Relaxed surfaces of Ga2AlN3 (Cmc21)

Miller indices refer to the conventional cell with roughly a = 9.4 Å, b = 5.5 Å, c = 5.1 Å. A slab's termination, or an adsorbate's site, needn't be the most stable one. Unless it was free, the lattice is the bulk crystal's, which may come from another functional.

A (100) slab (6 Al, 12 Ga and 18 N atoms), relaxed in r2SCAN+rVV10:
36
Lattice="5.1179 0 0 0 5.4581 0 0 0 26.5306" pbc="T T F"
N 0.646 1.795 7
N 3.204 3.663 7
Ga 2.46 1.98 7.172
Ga 5.019 3.478 7.172
Al 0.017 0.886 8.489
N 3.245 0.865 8.53
N 0.686 4.593 8.53
Al 2.576 4.572 8.489
N 0.607 1.787 10.072
Ga 2.564 1.819 10.119
Ga 0.005 3.639 10.119
N 3.166 3.671 10.072
Ga 0.006 0.916 11.695
N 3.171 0.931 11.729
N 0.612 4.527 11.729
Ga 2.565 4.542 11.695
Al 2.563 1.833 13.265
N 0.672 1.863 13.265
Al 0.004 3.625 13.265
N 3.231 3.595 13.265
Ga 0.006 0.916 14.835
N 3.171 0.931 14.801
N 0.612 4.527 14.801
Ga 2.565 4.542 14.835
Ga 2.564 1.819 16.412
Ga 0.005 3.639 16.412
N 0.607 1.787 16.458
N 3.166 3.671 16.458
Al 0.017 0.886 18.042
N 3.245 0.865 18.001
N 0.686 4.593 18.001
Al 2.576 4.572 18.042
Ga 2.46 1.98 19.358
Ga 5.019 3.478 19.358
N 0.646 1.795 19.53
N 3.204 3.663 19.53

A (310) slab (8 Al, 16 Ga and 24 N atoms), relaxed in r2SCAN+rVV10:
48
Lattice="5.1179 0 0 0 9.4549 0 0 0 23.1329" pbc="T T F"
N 0.622 0.792 7
N 0.695 3.983 7.088
N 0.625 7.059 7.076
Ga 2.413 0.795 7.269
Al 2.442 3.953 7.291
Ga 2.419 7.077 7.293
Ga 0.039 2.386 7.822
Al 0.035 5.505 7.842
Ga 0.031 8.669 7.842
N 3.208 2.398 7.889
N 3.259 5.484 7.891
N 3.202 8.67 7.965
N 0.608 5.519 9.705
N 0.616 2.329 9.771
Ga 2.555 2.352 9.8
Ga 2.55 5.519 9.789
N 0.68 8.71 9.774
Al 2.561 8.68 9.795
Al 0.02 0.78 10.629
N 3.243 0.752 10.636
Ga 0.019 3.939 10.643
Ga 0.02 7.109 10.627
N 3.18 7.13 10.636
N 3.179 3.94 10.7
N 0.62 0.791 12.433
Ga 2.578 0.792 12.489
N 0.684 3.98 12.497
Al 2.578 3.951 12.504
N 0.621 7.056 12.497
Ga 2.578 7.078 12.506
Ga 5.114 2.379 13.333
Al 0.002 5.506 13.338
Ga 5.109 8.667 13.344
N 3.175 2.402 13.362
N 3.239 5.476 13.359
N 3.167 8.668 13.428
N 0.649 2.333 15.244
N 0.643 5.516 15.168
N 0.7 8.702 15.242
Ga 2.598 2.345 15.31
Ga 2.59 5.517 15.29
Al 2.594 8.681 15.291
Al 5.001 0.779 15.842
Ga 4.978 7.109 15.84
Ga 4.972 3.936 15.864
N 3.254 0.749 16.045
N 3.181 3.939 16.133
N 3.184 7.127 16.057

A (010) slab (8 Al, 16 Ga and 24 N atoms), relaxed in r2SCAN+rVV10:
48
Lattice="5.1179 0 0 0 9.4586 0 0 0 23.1355" pbc="T T F"
N 3.251 0 7.016
N 3.185 3.191 7.077
N 3.185 6.267 7.077
Al 4.994 0 7.272
Ga 4.979 3.159 7.295
Ga 4.979 6.3 7.295
Ga 2.597 1.566 7.822
Ga 2.597 7.893 7.822
N 0.648 1.543 7.891
Al 2.59 4.729 7.866
N 0.648 7.916 7.891
N 0.696 4.729 7.971
N 3.232 4.729 9.708
N 3.174 1.538 9.771
Ga 5.113 1.567 9.803
Al 5.116 4.729 9.784
N 3.174 7.92 9.771
Ga 5.113 7.891 9.803
Al 2.579 0 10.647
N 0.62 3.189 10.637
Ga 2.577 3.159 10.627
N 0.62 6.27 10.637
Ga 2.577 6.3 10.627
N 0.683 0 10.703
N 3.241 0 12.432
Al 0.02 0 12.489
Ga 0.018 3.159 12.508
N 3.179 3.189 12.498
Ga 0.018 6.3 12.508
N 3.179 6.27 12.498
Ga 2.554 1.567 13.332
Ga 2.554 7.891 13.332
N 0.615 1.538 13.364
N 0.673 4.729 13.427
Al 2.557 4.729 13.351
N 0.615 7.92 13.364
N 3.207 1.543 15.244
N 3.255 4.729 15.164
N 3.207 7.916 15.244
Ga 0.038 1.566 15.314
Al 0.031 4.729 15.269
Ga 0.038 7.893 15.314
Ga 2.42 3.159 15.841
Ga 2.42 6.3 15.841
Al 2.435 0 15.864
N 0.692 0 16.119
N 0.626 3.191 16.058
N 0.626 6.267 16.058

A (110) slab (6 Al, 12 Ga and 18 N atoms), relaxed in r2SCAN+rVV10 with the first 12 atoms held:
36
Lattice="5.1179 0 0 0 5.4602 0 0 0 26.5871" pbc="T T F"
Ga 0 0.451 11.749
N 0.604 2.3 11.697
Ga 2.559 2.281 11.725
N 3.163 0.432 11.777
Ga 0 3.199 13.314
N 3.163 3.232 13.312
Al 2.559 5.011 13.322
N 0.67 5.03 13.356
N 3.229 0.43 14.846
Al 0 0.449 14.879
N 0.604 2.228 14.89
Ga 2.559 2.262 14.887
N 3.189 3.172 7.049
N 0.628 5.051 6.969
Ga 5.002 3.372 7.214
Ga 2.438 4.856 7.197
Ga 0.002 0.493 8.543
Al 2.564 2.277 8.548
N 3.173 0.508 8.58
N 0.672 2.308 8.615
N 3.219 3.155 10.12
Al 5.113 3.189 10.164
N 0.6 4.974 10.16
Ga 2.555 4.991 10.175
N 0.603 5.035 16.429
Ga 2.557 5.003 16.437
N 3.158 3.15 16.501
Ga 5.114 3.186 16.459
N 3.177 0.499 18.04
Ga 0.007 0.481 18.09
N 0.675 2.297 18.089
Al 2.569 2.267 18.095
Al 5.019 3.357 19.4
Ga 2.452 4.825 19.408
N 3.255 3.17 19.556
N 0.639 4.98 19.619

A (100) slab (10 Al, 20 Ga and 30 N atoms), relaxed in r2SCAN+rVV10 with the first 20 atoms held:
60
Lattice="5.1179 0 0 0 5.4581 0 0 0 35.9892" pbc="T T F"
Ga 0 0.918 14.831
N 3.163 0.932 14.801
N 0.604 4.526 14.801
Ga 2.559 4.54 14.831
Ga 2.559 1.811 16.429
Ga 0 3.647 16.429
N 0.604 1.797 16.459
N 3.163 3.661 16.459
Al 0 0.899 17.995
N 3.229 0.86 17.995
N 0.67 4.598 17.995
Al 2.559 4.56 17.995
N 0.604 1.797 19.53
N 3.163 3.661 19.53
Ga 2.559 1.811 19.561
Ga 0 3.647 19.561
Ga 0 0.918 21.158
N 3.163 0.932 21.188
N 0.604 4.526 21.188
Ga 2.559 4.54 21.158
N 0.639 1.795 7
N 3.198 3.664 7
Ga 2.454 1.98 7.172
Ga 5.013 3.478 7.172
Al 0.011 0.886 8.489
N 3.239 0.864 8.53
N 0.68 4.594 8.53
Al 2.57 4.572 8.489
N 0.602 1.787 10.072
Ga 2.558 1.818 10.119
Ga 5.117 3.64 10.119
N 3.161 3.671 10.072
Ga 0 0.916 11.695
N 3.164 0.931 11.73
N 0.606 4.527 11.73
Ga 2.559 4.542 11.695
Al 2.557 1.832 13.266
N 0.665 1.864 13.265
N 3.224 3.594 13.265
Al 5.116 3.626 13.266
Al 2.557 1.832 22.723
N 0.665 1.864 22.724
N 3.224 3.594 22.724
Al 5.116 3.626 22.723
Ga 0 0.916 24.294
N 3.164 0.931 24.26
N 0.606 4.527 24.26
Ga 2.559 4.542 24.294
N 0.602 1.787 25.917
Ga 2.558 1.818 25.871
Ga 5.117 3.64 25.871
N 3.161 3.671 25.917
Al 0.011 0.886 27.501
N 3.239 0.864 27.459
N 0.68 4.594 27.459
Al 2.57 4.572 27.501
Ga 2.454 1.98 28.817
Ga 5.013 3.478 28.817
N 0.639 1.795 28.989
N 3.198 3.664 28.989

A (310) slab (12 Al, 24 Ga and 36 N atoms), relaxed in r2SCAN+rVV10 with the first 24 atoms held:
72
Lattice="5.1179 0 0 0 9.4549 0 0 0 28.5931" pbc="T T F"
N 0.604 0.79 12.43
Ga 2.559 0.788 12.463
N 0.67 3.984 12.501
Al 2.559 3.951 12.482
N 0.604 7.053 12.5
Ga 2.559 7.08 12.482
Ga 0 2.377 13.381
N 3.163 2.404 13.363
Al 0 5.507 13.381
N 3.229 5.474 13.362
Ga 0 8.67 13.4
N 3.163 8.667 13.433
N 0.604 2.324 15.231
Ga 2.559 2.352 15.212
N 0.604 5.517 15.16
Ga 2.559 5.514 15.194
N 0.67 8.71 15.231
Al 2.559 8.677 15.212
N 3.229 0.745 16.092
Al 0 0.778 16.111
Ga 0 3.941 16.13
Ga 0 7.103 16.112
N 3.163 7.131 16.093
N 3.163 3.938 16.163
N 0.616 0.792 6.999
N 0.689 3.983 7.086
N 0.619 7.058 7.074
Ga 2.408 0.796 7.263
Al 2.436 3.953 7.286
Ga 2.414 7.077 7.287
Ga 0.034 2.387 7.824
Al 0.029 5.505 7.843
Ga 0.026 8.669 7.844
N 3.202 2.398 7.886
N 3.253 5.484 7.888
N 3.197 8.67 7.96
N 0.6 5.519 9.704
N 0.607 2.329 9.769
Ga 2.545 2.353 9.792
Ga 2.541 5.518 9.782
N 0.672 8.709 9.772
Al 2.552 8.679 9.786
Al 0.015 0.78 10.636
N 3.235 0.752 10.63
Ga 0.016 7.109 10.637
N 3.173 7.13 10.631
Ga 0.016 3.94 10.654
N 3.173 3.941 10.695
N 0.614 0.788 17.898
Ga 2.575 0.789 17.939
Al 2.573 3.949 17.957
N 0.676 3.977 17.963
N 0.614 7.054 17.962
Ga 2.575 7.075 17.956
N 3.166 2.4 18.824
Ga 5.104 2.376 18.801
N 3.231 5.475 18.821
Al 5.111 5.504 18.807
Ga 5.1 8.665 18.811
N 3.159 8.665 18.889
N 0.638 5.513 20.633
N 0.643 2.33 20.707
Ga 2.585 5.515 20.749
N 0.694 8.7 20.705
Al 2.588 8.679 20.75
Ga 2.593 2.342 20.769
Al 4.995 0.776 21.307
Ga 4.967 3.933 21.33
Ga 4.973 7.106 21.306
N 3.248 0.746 21.507
N 3.178 7.125 21.519
N 3.175 3.936 21.594

A (010) slab (12 Al, 24 Ga and 36 N atoms), relaxed in r2SCAN+rVV10 with the first 24 atoms held:
72
Lattice="5.1179 0 0 0 9.4586 0 0 0 28.5936" pbc="T T F"
N 3.229 0 12.428
Al 0 0 12.466
Ga 0 3.163 12.485
N 3.163 3.193 12.5
Ga 0 6.295 12.485
N 3.163 6.265 12.5
N 0.604 1.536 13.365
Ga 2.559 1.566 13.379
N 0.67 4.729 13.436
Al 2.559 4.729 13.398
N 0.604 7.923 13.365
Ga 2.559 7.893 13.379
N 3.163 1.536 15.229
Ga 0 1.566 15.214
Al 0 4.729 15.195
N 3.229 4.729 15.157
Ga 0 7.893 15.214
N 3.163 7.923 15.229
Al 2.559 0 16.127
N 0.604 3.193 16.094
Ga 2.559 3.163 16.108
N 0.604 6.265 16.094
Ga 2.559 6.295 16.108
N 0.67 0 16.165
N 3.245 0 7.017
N 3.179 3.191 7.075
N 3.179 6.268 7.075
Al 4.989 0 7.267
Ga 4.973 3.158 7.288
Ga 4.973 6.3 7.288
Ga 2.591 1.566 7.824
Ga 2.591 7.893 7.824
N 0.642 1.543 7.889
Al 2.584 4.729 7.866
N 0.642 7.916 7.889
N 0.69 4.729 7.967
N 3.224 4.729 9.706
N 3.166 1.539 9.77
Ga 5.103 1.568 9.796
Al 5.107 4.729 9.776
N 3.166 7.92 9.77
Ga 5.103 7.891 9.796
N 0.614 3.19 10.634
Ga 2.574 3.16 10.637
N 0.614 6.269 10.634
Ga 2.574 6.299 10.637
N 0.675 0 10.699
Al 2.573 0 10.653
Al 0.015 0 17.94
N 3.234 0 17.895
Ga 0.016 3.16 17.957
N 3.173 3.19 17.96
Ga 0.016 6.299 17.957
N 3.173 6.269 17.96
N 0.607 1.539 18.823
Ga 2.544 1.568 18.797
Al 2.548 4.729 18.817
N 0.607 7.92 18.823
Ga 2.544 7.891 18.797
N 0.665 4.729 18.888
N 3.249 4.729 20.626
N 3.201 1.543 20.705
Al 0.025 4.729 20.728
N 3.201 7.916 20.705
Ga 0.033 1.566 20.77
Ga 0.033 7.893 20.77
Al 2.43 0 21.326
Ga 2.414 3.158 21.305
Ga 2.414 6.3 21.305
N 0.62 3.191 21.518
N 0.62 6.268 21.518
N 0.686 0 21.577
